Relaxed surfaces of ThSn2N (P4/nmm)

Miller indices refer to the conventional cell with roughly a = 4.1 Å, c = 10.9 Å. A slab's termination, or an adsorbate's site, needn't be the most stable one. Unless it was free, the lattice is the bulk crystal's, which may come from another functional.

A (001) slab (2 N, 4 Sn and 2 Th atoms), relaxed in r2SCAN+rVV10 with the first 2 atoms held:
8
Lattice="4.2099 0 0 0 4.2099 0 0 0 23.9531" pbc="T T F"
Sn 1.052 1.052 10.693
Sn 3.157 3.157 11.7
Sn 1.052 1.052 7.808
Sn 3.157 3.157 8.718
Th 1.052 1.052 13.898
N 3.157 1.052 15.1
N 1.052 3.157 15.1
Th 3.157 3.157 16.061

A (001) slab (4 N, 8 Sn and 4 Th atoms), relaxed in r2SCAN+rVV10 with the first 8 atoms held:
16
Lattice="4.2099 0 0 0 8.4199 0 0 0 26.2189" pbc="T T F"
Th 1.052 3.157 12.959
Th 1.052 7.367 12.959
N 1.052 1.052 14.047
N 3.157 3.157 14.047
N 1.052 5.262 14.047
N 3.157 7.367 14.047
Th 3.157 1.052 15.136
Th 3.157 5.262 15.136
Sn 3.157 1.052 7.93
Sn 1.052 3.033 9.393
Sn 1.052 7.492 9.393
Sn 3.157 5.262 10.385
Sn 3.157 1.052 10.841
Sn 1.052 3.749 17.512
Sn 1.052 6.776 17.512
Sn 3.157 5.262 19.05

A (103) slab (8 N, 16 Sn and 8 Th atoms), relaxed in r2SCAN+rVV10:
32
Lattice="4.2099 0 0 0 16.4878 0 0 0 25.092" pbc="T T F"
Sn 3.157 7.787 7.846
Sn 1.052 5.35 8.169
Sn 1.052 9.8 8.206
N 3.157 15.445 8.152
Th 3.157 13.184 8.526
Sn 3.157 3.085 8.794
Th 1.052 16.113 8.848
N 1.052 13.871 9.259
Sn 1.052 7.362 10.331
N 3.157 12.472 10.671
Sn 1.052 2.138 11.027
Th 3.157 10.12 11.05
Sn 3.157 4.793 11.082
Th 1.052 13.124 11.55
Sn 3.157 16.204 11.766
N 1.052 10.849 11.914
N 3.157 9.228 13.178
Sn 1.052 3.872 13.326
Th 3.157 6.952 13.542
Th 1.052 9.956 14.042
Sn 1.052 15.283 14.01
Sn 3.157 1.45 14.065
N 1.052 7.605 14.421
Sn 3.157 12.715 14.761
N 3.157 6.205 15.833
Th 3.157 3.964 16.244
Sn 1.052 0.504 16.298
Th 1.052 6.893 16.566
N 1.052 4.631 16.94
Sn 3.157 10.276 16.885
Sn 3.157 14.726 16.923
Sn 1.052 12.289 17.246

A (102) slab (8 N, 16 Sn and 8 Th atoms), relaxed in r2SCAN+rVV10:
32
Lattice="4.2099 0 0 0 13.5363 0 0 0 28.3242" pbc="T T F"
Sn 1.052 2.761 7.7
Sn 3.157 0.723 8.6
N 3.157 10.173 8.68
Th 1.052 10.953 9.22
Sn 1.052 5.118 9.436
Th 3.157 8.017 9.491
N 1.052 8.866 10.123
Sn 3.157 3.134 10.275
Sn 1.052 0.205 10.971
N 3.157 7.656 11.769
Sn 3.157 11.563 12.16
Th 1.052 8.487 12.468
Th 3.157 5.457 12.66
Sn 1.052 2.425 12.765
N 1.052 6.328 13.357
Sn 3.157 0.369 13.774
Sn 1.052 10.992 14.55
N 3.157 5.033 14.967
Sn 3.157 8.935 15.559
Th 1.052 5.904 15.664
Th 3.157 2.874 15.857
Sn 1.052 13.334 16.164
N 1.052 3.704 16.556
Sn 3.157 11.155 17.353
Sn 1.052 8.226 18.049
N 3.157 2.495 18.201
Th 1.052 3.343 18.833
Sn 3.157 6.242 18.888
Th 3.157 0.407 19.104
N 1.052 1.187 19.645
Sn 1.052 10.638 19.724
Sn 3.157 8.599 20.624
